Relaxed surfaces of MgCa3Se4 (Pm-3m)

Miller indices refer to the conventional cell with roughly a = 5.8 Å. A slab's termination, or an adsorbate's site, needn't be the most stable one. Unless it was free, the lattice is the bulk crystal's, which may come from another functional.

A (100) slab (9 Ca, 3 Mg and 12 Se atoms), relaxed in r2SCAN+rVV10 with the first 8 atoms held:
24
Lattice="5.815 0 0 0 5.815 0 0 0 29.5575" pbc="T T F"
Se 0 0 13.325
Ca 2.907 0 13.325
Ca 0 2.907 13.325
Se 2.907 2.907 13.325
Mg 0 0 16.232
Se 2.907 0 16.232
Se 0 2.907 16.232
Ca 2.907 2.907 16.232
Se 2.907 2.907 7.342
Ca 2.907 0 7.589
Ca 0 2.907 7.589
Se 0 0 7.661
Mg 0 0 10.406
Se 2.907 0 10.433
Se 0 2.907 10.433
Ca 2.907 2.907 10.383
Se 0 0 19.053
Ca 2.907 0 19.169
Ca 0 2.907 19.169
Se 2.907 2.907 19.155
Mg 0 0 21.722
Se 2.907 0 22.103
Se 0 2.907 22.103
Ca 2.907 2.907 22.059

A (110) slab (9 Ca, 3 Mg and 12 Se atoms), relaxed in r2SCAN+rVV10:
24
Lattice="5.815 0 0 0 8.2236 0 0 0 27.3555" pbc="T T F"
Se 0 2.339 7.635
Ca 2.907 2.196 7.719
Se 2.907 8.214 9.449
Ca 0 0.102 9.523
Se 2.907 4.128 9.644
Mg 0 3.808 9.825
Se 0 6.134 11.519
Ca 2.907 2.024 11.634
Ca 2.907 6.184 11.552
Se 0 1.936 11.743
Ca 0 4.142 13.678
Se 2.907 4.124 13.678
Mg 0 8.127 13.678
Se 2.907 8.169 13.678
Se 0 1.936 15.612
Ca 2.907 2.024 15.721
Se 0 6.134 15.837
Ca 2.907 6.184 15.804
Mg 0 3.808 17.53
Se 2.907 4.128 17.711
Ca 0 0.102 17.833
Se 2.907 8.214 17.906
Ca 2.907 2.196 19.636
Se 0 2.339 19.721

A (310) slab (18 Ca, 6 Mg and 24 Se atoms), relaxed in r2SCAN+rVV10 with the first 20 atoms held:
48
Lattice="5.815 0 0 0 18.3886 0 0 0 27.892" pbc="T T F"
Mg 0 1.839 12.107
Se 2.907 1.839 12.107
Ca 0 11.033 12.107
Se 2.907 11.033 12.107
Se 0 8.275 13.027
Ca 2.907 8.275 13.027
Se 0 17.469 13.027
Ca 2.907 17.469 13.027
Ca 0 5.517 13.946
Se 2.907 5.517 13.946
Mg 0 14.711 13.946
Se 2.907 14.711 13.946
Se 0 2.758 14.865
Ca 2.907 2.758 14.865
Se 0 11.953 14.865
Ca 2.907 11.953 14.865
Ca 0 0 15.785
Se 2.907 0 15.785
Mg 0 9.194 15.785
Se 2.907 9.194 15.785
Se 0 15.157 7.535
Ca 2.907 15.265 7.644
Se 2.907 12.643 8.475
Mg 0 12.802 8.766
Se 0 10.002 9.33
Ca 2.907 9.986 9.396
Se 2.907 7.266 10.236
Ca 0 16.392 10.19
Se 2.907 16.561 10.165
Mg 0 7.434 10.534
Se 0 4.502 11.115
Ca 2.907 4.563 11.211
Ca 2.907 13.783 11.18
Se 0 13.79 11.326
Se 0 6.561 16.643
Se 0 15.59 16.565
Ca 2.907 15.624 16.618
Ca 2.907 6.464 16.71
Mg 0 4.053 17.511
Se 2.907 3.702 17.554
Ca 0 12.861 17.554
Se 2.907 12.933 17.773
Se 0 10.071 18.413
Ca 2.907 10.126 18.468
Ca 0 7.336 19.41
Se 2.907 7.44 19.616
Se 0 4.483 20.127
Ca 2.907 4.652 20.122

A (210) slab (12 Ca, 4 Mg and 16 Se atoms), relaxed in r2SCAN+rVV10 with the first 16 atoms held:
32
Lattice="5.815 0 0 0 13.0027 0 0 0 24.1219" pbc="T T F"
Se 0 5.201 10.111
Ca 2.907 5.201 10.111
Ca 0 11.702 10.111
Se 2.907 11.702 10.111
Mg 0 2.601 11.411
Se 2.907 2.601 11.411
Se 0 9.102 11.411
Ca 2.907 9.102 11.411
Se 0 0 12.711
Ca 2.907 0 12.711
Ca 0 6.501 12.711
Se 2.907 6.501 12.711
Se 0 3.901 14.011
Ca 2.907 3.901 14.011
Mg 0 10.402 14.011
Se 2.907 10.402 14.011
Se 2.907 3.824 7.399
Se 0 10.117 7.533
Ca 0 3.808 7.64
Ca 2.907 10.155 7.668
Se 2.907 7.715 8.847
Ca 2.907 1.407 8.876
Se 0 1.353 8.984
Mg 0 7.986 9.063
Ca 0 1.194 15.289
Ca 2.907 7.736 15.275
Se 0 7.91 15.297
Se 2.907 1.333 15.358
Mg 0 5.493 16.089
Se 0 11.586 16.486
Ca 2.907 11.802 16.455
Se 2.907 5.268 16.607
